Relaxed surfaces of TiZn7Fe24 (Cm)

Miller indices refer to the conventional cell with roughly a = 8.1 Å, b = 5.9 Å, c = 16.4 Å, beta = 90.9°. A slab's termination, or an adsorbate's site, needn't be the most stable one. Unless it was free, the lattice is the bulk crystal's, which may come from another functional.

A (001) slab (24 Fe, 1 Ti and 7 Zn atoms, net moment 56.2 μB), relaxed in RPBE with the first 16 atoms held:
32
Lattice="5.116 0 0 1.6718 4.8351 0 0 0 28.9437" pbc="T T F"
Fe 0.083 0.059 11.432
Fe 2.636 0.067 11.442
Fe 0.924 2.469 11.442
Fe 3.478 2.477 11.438
Fe 1.783 1.27 13.438
Fe 4.343 1.266 13.437
Fe 2.616 3.69 13.437
Fe 5.175 3.686 13.433
Fe 0.088 0.063 15.413
Fe 2.646 0.06 15.417
Fe 0.921 2.481 15.417
Fe 3.48 2.479 15.42
Fe 1.785 1.272 17.415
Fe 4.345 1.269 17.421
Fe 2.619 3.692 17.421
Fe 5.179 3.689 17.423
Zn 3.112 2.217 7.242
Zn 5.681 2.466 7.297
Zn 4.188 4.563 7.297
Ti 6.764 4.818 7.577
Fe 1.73 1.233 9.43
Fe 4.306 1.29 9.433
Fe 2.626 3.648 9.433
Fe 5.198 3.703 9.532
Fe 0.089 0.063 19.391
Fe 2.646 0.063 19.386
Fe 0.925 2.48 19.386
Fe 3.483 2.481 19.38
Zn 1.78 1.268 21.518
Zn 4.337 1.281 21.518
Zn 2.628 3.68 21.518
Zn 5.185 3.693 21.518

A (001) slab with C added as an adsorbate (1 C, 24 Fe, 1 Ti and 7 Zn atoms, net moment 56.2 μB), relaxed in RPBE with the first 24 atoms held:
33
Lattice="5.116 0 0 1.6718 4.8351 0 0 0 28.9437" pbc="T T F"
Zn 1.78 1.268 6.176
Zn 4.337 1.281 6.175
Zn 2.628 3.68 6.175
Zn 5.185 3.693 6.176
Fe 0.089 0.063 8.303
Fe 2.646 0.063 8.308
Fe 0.925 2.48 8.308
Fe 3.483 2.481 8.314
Fe 1.785 1.272 10.278
Fe 4.345 1.269 10.273
Fe 2.619 3.692 10.273
Fe 5.179 3.689 10.271
Fe 0.088 0.063 12.28
Fe 2.646 0.06 12.277
Fe 0.921 2.481 12.277
Fe 3.48 2.479 12.273
Fe 1.783 1.27 14.256
Fe 4.343 1.266 14.256
Fe 2.616 3.69 14.256
Fe 5.175 3.686 14.261
Fe 0.083 0.059 16.261
Fe 2.636 0.067 16.252
Fe 0.924 2.469 16.252
Fe 3.478 2.477 16.255
Fe 4.324 1.275 18.235
Fe 2.619 3.67 18.235
Fe 5.196 3.701 18.159
Fe 1.76 1.254 18.288
Ti 0.175 0.125 20.197
Zn 3.205 2.283 20.406
Zn 5.74 2.651 20.391
Zn 4.382 4.558 20.391
C 1.632 1.163 21.074

A (001) slab with O added as an adsorbate (24 Fe, 1 O, 1 Ti and 7 Zn atoms, net moment 56.7 μB), relaxed in RPBE with the first 24 atoms held:
33
Lattice="5.116 0 0 1.6718 4.8351 0 0 0 28.9437" pbc="T T F"
Zn 1.78 1.268 6.176
Zn 4.337 1.281 6.175
Zn 2.628 3.68 6.175
Zn 5.185 3.693 6.176
Fe 0.089 0.063 8.303
Fe 2.646 0.063 8.308
Fe 0.925 2.48 8.308
Fe 3.483 2.481 8.314
Fe 1.785 1.272 10.278
Fe 4.345 1.269 10.273
Fe 2.619 3.692 10.273
Fe 5.179 3.689 10.271
Fe 0.088 0.063 12.28
Fe 2.646 0.06 12.277
Fe 0.921 2.481 12.277
Fe 3.48 2.479 12.273
Fe 1.783 1.27 14.256
Fe 4.343 1.266 14.256
Fe 2.616 3.69 14.256
Fe 5.175 3.686 14.261
Fe 0.083 0.059 16.261
Fe 2.636 0.067 16.252
Fe 0.924 2.469 16.252
Fe 3.478 2.477 16.255
Fe 1.777 1.266 18.215
Fe 4.355 1.256 18.233
Fe 2.61 3.706 18.233
Fe 5.166 3.68 18.209
Zn 3.404 2.425 20.197
Ti 0.144 0.103 20.275
Zn 5.954 2.604 20.527
Zn 4.406 4.776 20.527
O 1.185 0.844 21.542

A (001) slab with O added as an adsorbate (24 Fe, 1 O, 1 Ti and 7 Zn atoms, net moment 56.3 μB), relaxed in RPBE with the first 24 atoms held:
33
Lattice="5.116 0 0 1.6718 4.8351 0 0 0 28.9437" pbc="T T F"
Zn 1.78 1.268 6.176
Zn 4.337 1.281 6.175
Zn 2.628 3.68 6.175
Zn 5.185 3.693 6.176
Fe 0.089 0.063 8.303
Fe 2.646 0.063 8.308
Fe 0.925 2.48 8.308
Fe 3.483 2.481 8.314
Fe 1.785 1.272 10.278
Fe 4.345 1.269 10.273
Fe 2.619 3.692 10.273
Fe 5.179 3.689 10.271
Fe 0.088 0.063 12.28
Fe 2.646 0.06 12.277
Fe 0.921 2.481 12.277
Fe 3.48 2.479 12.273
Fe 1.783 1.27 14.256
Fe 4.343 1.266 14.256
Fe 2.616 3.69 14.256
Fe 5.175 3.686 14.261
Fe 0.083 0.059 16.261
Fe 2.636 0.067 16.252
Fe 0.924 2.469 16.252
Fe 3.478 2.477 16.255
Fe 5.203 3.645 18.121
Fe 4.33 1.247 18.263
Fe 1.733 1.321 18.269
Fe 2.638 3.689 18.254
Zn 4.377 4.803 20.11
Ti 0.157 0.381 20.441
Zn 3.373 2.477 20.43
Zn 6.042 2.824 20.405
O 4.909 1.654 21.654

A (001) slab (24 Fe, 1 Ti and 7 Zn atoms, net moment 55.4 μB), relaxed in RPBE with the first 24 atoms held:
32
Lattice="5.116 0 0 1.6718 4.8351 0 0 0 28.9437" pbc="T T F"
Zn 1.78 1.268 6.176
Zn 4.337 1.281 6.175
Zn 2.628 3.68 6.175
Zn 5.185 3.693 6.176
Fe 0.089 0.063 8.303
Fe 2.646 0.063 8.308
Fe 0.925 2.48 8.308
Fe 3.483 2.481 8.314
Fe 1.785 1.272 10.278
Fe 4.345 1.269 10.273
Fe 2.619 3.692 10.273
Fe 5.179 3.689 10.271
Fe 0.088 0.063 12.28
Fe 2.646 0.06 12.277
Fe 0.921 2.481 12.277
Fe 3.48 2.479 12.273
Fe 1.783 1.27 14.256
Fe 4.343 1.266 14.256
Fe 2.616 3.69 14.256
Fe 5.175 3.686 14.261
Fe 0.083 0.059 16.261
Fe 2.636 0.067 16.252
Fe 0.924 2.469 16.252
Fe 3.478 2.477 16.255
Fe 5.196 3.701 18.154
Fe 1.736 1.237 18.257
Fe 4.309 1.288 18.256
Fe 2.625 3.652 18.256
Ti 6.779 4.829 20.114
Zn 3.126 2.227 20.439
Zn 5.697 2.476 20.377
Zn 4.202 4.575 20.377
